Relaxed structures: P4/mmm TiAl(110) on Pm-3m Ca3PN(110)

6 cells of TiAl(110) on 3 of Ca3PN(110), with [001] along [1-11]; the film is strained by +0.2% and −3.4% in the plane and +1.8% along its normal. The learned potential PET-MAD placed the film on the substrate, for up to three pairs of terminations. DFT then relaxed up to 6 Å on each side of the interface, with the rest of the substrate held and the rest of the film rigid, and the same atoms of each slab alone.

The interface (36 Al, 63 Ca, 21 N, 21 P and 36 Ti atoms), relaxed in r2SCAN+rVV10:
177
Lattice="4.6974 6.6432 0 -9.3948 6.6432 0 0 0 48" pbc="T T F"
Ca -7.052 5.434 6.648
Ca -2.354 5.434 6.648
Ca 2.343 5.434 6.648
Ca -0.003 3.083 7.683
N -2.353 3.471 7.708
N 2.345 3.471 7.708
Ca -4.7 9.726 7.683
Ca -0.003 9.726 7.683
N -2.353 10.114 7.708
P -4.705 6.525 7.994
P -0.007 6.525 7.994
P -4.705 13.168 7.994
Ca -7.046 8.063 9.171
Ca -2.349 8.063 9.171
Ca 2.348 8.064 9.171
Ca -2.349 4.696 9.675
Ca 2.348 4.696 9.675
Ca -2.349 11.339 9.675
Ca 0 0.044 11.075
P -0.007 3.273 11.137
N -7.048 6.624 11.064
N -2.351 6.624 11.064
N 2.346 6.624 11.064
Ca -4.698 6.687 11.075
Ca 0 6.687 11.075
P -4.704 9.916 11.137
P -0.007 9.916 11.137
Ca -2.349 1.661 12.718
Ca -7.046 4.982 12.718
Ca -2.349 4.982 12.718
Ca 2.349 4.982 12.718
Ca -7.046 8.304 12.718
Ca -2.349 8.304 12.718
P 0 0 14.379
Ca -4.697 3.322 14.379
N -2.349 3.322 14.379
Ca 0 3.322 14.379
N 2.349 3.322 14.379
P -4.697 6.643 14.379
P 0 6.643 14.379
Ca -4.697 9.965 14.379
N -2.349 9.965 14.379
Ca -2.349 1.661 16.04
Ca -7.046 4.982 16.04
Ca -2.349 4.982 16.04
Ca 2.349 4.982 16.04
Ca -7.046 8.304 16.04
Ca -2.349 8.304 16.04
Ca 0 0 17.701
P -4.697 3.322 17.701
P 0 3.322 17.701
N -7.046 6.643 17.701
Ca -4.697 6.643 17.701
N -2.349 6.643 17.701
Ca 0 6.643 17.701
N 2.349 6.643 17.701
P -4.697 9.965 17.701
Ca -2.349 1.661 19.362
Ca -7.046 4.982 19.362
Ca -2.349 4.982 19.362
Ca 2.349 4.982 19.362
Ca -7.046 8.304 19.362
Ca -2.349 8.304 19.362
P 0 0 21.023
Ca -4.697 3.322 21.023
N -2.349 3.322 21.023
Ca 0 3.322 21.023
N 2.349 3.322 21.023
P -4.697 6.643 21.023
P 0 6.643 21.023
Ca -4.697 9.965 21.023
N -2.349 9.965 21.023
Ca -2.349 1.661 22.683
Ca -7.046 4.982 22.683
Ca -2.349 4.982 22.683
Ca 2.349 4.982 22.683
Ca -7.046 8.304 22.683
Ca -2.349 8.304 22.683
P 0.007 3.272 24.166
P -4.705 9.942 24.221
P 0.007 9.947 24.189
Ca 0 6.728 24.314
N -7.04 6.601 24.394
N -2.343 6.62 24.359
N 2.344 6.599 24.358
Ca 4.691 6.637 24.404
Ca -4.682 6.676 24.418
Ca -2.219 4.665 25.761
Ca 2.239 4.656 25.794
Ca -2.344 11.282 25.76
Ca 2.311 8.089 26.232
Ca -7.028 8.114 26.261
Ca -2.318 8.123 26.261
P -0.017 6.596 27.322
P -4.621 6.761 27.513
P -4.758 13.121 27.478
N -2.333 3.412 27.686
N 2.26 3.359 27.794
N -2.265 10.157 27.783
Ca 0.028 9.627 28.124
Ca -4.673 9.765 28.096
Ca -0.067 2.798 28.185
Ca -2.351 5.509 28.7
Ca 2.212 5.456 28.7
Ca -6.975 5.63 28.67
Ti -4.16 7.084 31.234
Ti -7.245 9.349 31.208
Al -1.37 7.61 31.344
Ti -1.784 10.372 31.297
Ti -4.884 12.644 31.295
Al -0.561 2.102 31.417
Al -3.745 4.301 31.378
Ti 1.388 8.168 31.366
Al -4.523 9.883 31.378
Ti -0.913 4.839 31.482
Al -6.867 6.559 31.496
Al 1.773 5.427 31.581
Al -2.163 3.206 33.33
Al -5.286 5.42 33.303
Al -8.409 7.645 33.328
Ti -5.673 8.202 33.34
Al -2.944 8.731 33.27
Al -6.046 10.95 33.339
Ti 0.601 3.747 33.419
Ti -2.564 5.978 33.361
Al 0.184 6.55 33.362
Ti 2.956 7.103 33.395
Ti -0.208 9.294 33.353
Ti -3.333 11.504 33.361
Al -0.586 2.1 35.38
Al -3.728 4.32 35.357
Ti -0.99 4.87 35.391
Al 1.766 5.427 35.373
Al -6.842 6.527 35.352
Ti -4.108 7.087 35.381
Al -1.378 7.641 35.361
Ti 1.367 8.203 35.392
Ti -7.23 9.288 35.401
Al -4.495 9.844 35.355
Ti -1.765 10.399 35.381
Ti -4.881 12.617 35.4
Al -2.152 3.208 37.373
Ti 0.589 3.762 37.371
Al -5.284 5.422 37.373
Ti -2.543 5.976 37.371
Al 0.197 6.529 37.373
Ti 2.937 7.083 37.371
Al -8.415 7.637 37.373
Ti -5.675 8.191 37.371
Al -2.935 8.744 37.373
Ti -0.194 9.298 37.371
Al -6.067 10.958 37.373
Ti -3.326 11.512 37.371
Al -0.586 2.101 39.404
Al -3.718 4.315 39.404
Ti -0.977 4.867 39.382
Al 1.762 5.422 39.404
Al -6.849 6.53 39.404
Ti -4.109 7.082 39.382
Al -1.369 7.637 39.404
Ti 1.371 8.189 39.382
Ti -7.241 9.296 39.382
Al -4.501 9.851 39.404
Ti -1.76 10.403 39.382
Ti -4.892 12.617 39.382
Al -2.155 3.208 41.367
Ti 0.586 3.762 41.384
Al -5.286 5.423 41.367
Ti -2.546 5.976 41.384
Al 0.194 6.53 41.367
Ti 2.935 7.084 41.384
Al -8.418 7.637 41.367
Ti -5.677 8.191 41.384
Al -2.938 8.745 41.367
Ti -0.197 9.298 41.384
Al -6.069 10.959 41.367
Ti -3.329 11.512 41.384

The strained slab of P4/mmm TiAl(110) alone (36 Al and 36 Ti atoms), relaxed in r2SCAN+rVV10:
72
Lattice="4.6974 6.6432 0 -9.3948 6.6432 0 0 0 23.04" pbc="T T F"
Al -0.581 2.097 6.523
Al -3.712 4.312 6.523
Ti -0.972 4.864 6.53
Al 1.768 5.419 6.523
Al -6.845 6.526 6.523
Ti -4.105 7.08 6.53
Al -1.364 7.633 6.523
Ti 1.375 8.187 6.53
Ti -7.236 9.294 6.53
Al -4.496 9.848 6.523
Ti -1.755 10.401 6.53
Ti -4.887 12.616 6.53
Al -2.146 3.204 8.466
Ti 0.594 3.757 8.521
Al -5.278 5.418 8.466
Ti -2.538 5.972 8.521
Al 0.202 6.526 8.466
Ti 2.943 7.079 8.521
Al -8.409 7.633 8.466
Ti -5.669 8.186 8.521
Al -2.929 8.74 8.466
Ti -0.189 9.293 8.521
Al -6.061 10.954 8.466
Ti -3.32 11.508 8.521
Al -0.58 2.096 10.511
Al -3.711 4.311 10.511
Ti -0.971 4.864 10.531
Al 1.769 5.418 10.511
Al -6.843 6.525 10.511
Ti -4.103 7.079 10.532
Al -1.362 7.632 10.511
Ti 1.378 8.186 10.531
Ti -7.234 9.293 10.531
Al -4.494 9.847 10.511
Ti -1.754 10.4 10.532
Ti -4.885 12.614 10.531
Al -2.145 3.203 12.515
Ti 0.596 3.757 12.513
Al -5.277 5.417 12.515
Ti -2.536 5.971 12.513
Al 0.204 6.524 12.515
Ti 2.945 7.078 12.513
Al -8.408 7.632 12.515
Ti -5.667 8.185 12.513
Al -2.928 8.739 12.515
Ti -0.187 9.293 12.513
Al -6.059 10.953 12.515
Ti -3.319 11.507 12.513
Al -0.579 2.096 14.546
Al -3.711 4.31 14.546
Ti -0.97 4.862 14.524
Al 1.77 5.417 14.546
Al -6.842 6.525 14.546
Ti -4.102 7.077 14.524
Al -1.362 7.632 14.546
Ti 1.379 8.184 14.524
Ti -7.233 9.291 14.524
Al -4.494 9.846 14.546
Ti -1.753 10.398 14.524
Ti -4.885 12.612 14.524
Al -2.147 3.204 16.509
Ti 0.593 3.757 16.527
Al -5.279 5.418 16.509
Ti -2.538 5.971 16.527
Al 0.201 6.525 16.509
Ti 2.942 7.079 16.527
Al -8.411 7.632 16.509
Ti -5.67 8.186 16.527
Al -2.93 8.739 16.509
Ti -0.19 9.293 16.527
Al -6.062 10.954 16.509
Ti -3.321 11.508 16.527
